Relaxed crystal structures

V2Co2B6H (Amm2), relaxed in r2SCAN:
{"group": "Amm2", "cell": {"a": 2.987, "b": 3.007, "c": 17.631}, "sites": [["V", "2a", 0, 0, 0.4253], ["V", "2b", 0.5, 0, 0.5702], ["Co", "2a", 0, 0, 0.7018], ["Co", "2b", 0.5, 0, 0.2931], ["B", "2a", 0, 0, 0.022], ["B", "2b", 0.5, 0, 0.9729], ["B", "2a", 0, 0, 0.1196], ["B", "2b", 0.5, 0, 0.8743], ["B", "2a", 0, 0, 0.8233], ["B", "2b", 0.5, 0, 0.1722], ["H", "2a", 0, 0, 0.2548]]}

VCrB4 (Immm), relaxed in r2SCAN:
{"group": "Immm", "cell": {"a": 2.969, "b": 5.124, "c": 6.21}, "sites": [["V", "2a", 0, 0, 0], ["Cr", "2c", 0.5, 0.5, 0], ["B", "8l", 0, 0.3334, 0.2496]]}

V4B8H (Fmm2), no spin, relaxed in r2SCAN:
{"group": "Fmm2", "cell": {"a": 6.016, "b": 6.085, "c": 10.433}, "sites": [["V", "4a", 0, 0, 0], ["V", "4a", 0, 0, 0.4956], ["V", "8d", 0.2459, 0, 0.243], ["B", "8b", 0.25, 0.25, 0.0786], ["B", "8b", 0.25, 0.25, 0.4131], ["B", "8c", 0, 0.2436, 0.3287], ["B", "8c", 0, 0.2487, 0.1609], ["H", "4a", 0, 0, 0.8284]]}

Ti4B8H (Fmm2), no spin, relaxed in r2SCAN:
{"group": "Fmm2", "cell": {"a": 6.103, "b": 6.446, "c": 10.574}, "sites": [["Ti", "4a", 0, 0, 0], ["Ti", "4a", 0, 0, 0.4971], ["Ti", "8d", 0.2454, 0, 0.2454], ["B", "8b", 0.25, 0.25, 0.0804], ["B", "8b", 0.25, 0.25, 0.4147], ["B", "8c", 0, 0.2469, 0.3304], ["B", "8c", 0, 0.2494, 0.1628], ["H", "4a", 0, 0, 0.8303]]}

TiV2B6 (P6/mmm), relaxed in r2SCAN:
{"group": "P6/mmm", "cell": {"a": 5.194, "c": 3.079}, "sites": [["Ti", "1a", 0, 0, 0], ["V", "2c", "1/3", "2/3", 0], ["B", "6k", 0.335, 0, 0.5]]}

V2MoB6 (P6/mmm), relaxed in r2SCAN:
{"group": "P6/mmm", "cell": {"a": 5.233, "c": 3.074}, "sites": [["Mo", "1a", 0, 0, 0], ["V", "2c", "1/3", "2/3", 0], ["B", "6k", 0.3373, 0, 0.5]]}

V2CrB6 (P6/mmm), relaxed in r2SCAN:
{"group": "P6/mmm", "cell": {"a": 5.154, "c": 3.036}, "sites": [["Cr", "1a", 0, 0, 0], ["V", "2c", "1/3", "2/3", 0], ["B", "6k", 0.3325, 0, 0.5]]}

V2CrB6 (P6/mmm), relaxed in PBEsol:
{"group": "P6/mmm", "cell": {"a": 5.137, "c": 2.991}, "sites": [["Cr", "1a", 0, 0, 0], ["V", "2c", "1/3", "2/3", 0], ["B", "6k", 0.3322, 0, 0.5]]}

TaV2B6 (P6/mmm), relaxed in r2SCAN:
{"group": "P6/mmm", "cell": {"a": 5.24, "c": 3.134}, "sites": [["Ta", "1a", 0, 0, 0], ["V", "2c", "1/3", "2/3", 0], ["B", "6k", 0.3375, 0, 0.5]]}

Ta2VB6 (P6/mmm), relaxed in r2SCAN:
{"group": "P6/mmm", "cell": {"a": 5.281, "c": 3.273}, "sites": [["V", "1a", 0, 0, 0], ["Ta", "2c", "1/3", "2/3", 0], ["B", "6k", 0.3291, 0, 0.5]]}

Ta3VB8 (P6/mmm), relaxed in r2SCAN:
{"group": "P6/mmm", "cell": {"a": 6.122, "c": 3.279}, "sites": [["V", "1a", 0, 0, 0], ["Ta", "3f", 0.5, 0, 0], ["B", "2d", "1/3", "2/3", 0.5], ["B", "6m", 0.1639, 0.3278, 0.5]]}

Ta2VB6 (R-3m), relaxed in r2SCAN:
{"group": "R-3m", "cell": {"a": 5.285, "c": 9.832}, "sites": [["V", "3a", 0, 0, 0], ["Ta", "6c", 0, 0, 0.3374], ["B", "18g", 0.3363, 0, 0.5]]}

Nb4B8H (Cm), no spin, relaxed in r2SCAN:
{"group": "Cm", "cell": {"a": 6.767, "b": 6.224, "c": 6.364, "beta": 121.99}, "sites": [["Nb", "2a", 0, 0, 0], ["Nb", "2a", 0.4907, 0, 0.984], ["Nb", "4b", 0.2354, 0.2483, 0.478], ["B", "2a", 0.0818, 0, 0.6518], ["B", "2a", 0.4083, 0, 0.3185], ["B", "2a", 0.5666, 0, 0.6511], ["B", "2a", 0.9093, 0, 0.3146], ["B", "4b", 0.1635, 0.2535, 0.8199], ["B", "4b", 0.3248, 0.2504, 0.1503], ["H", "2a", 0.8734, 0, 0.6531]]}
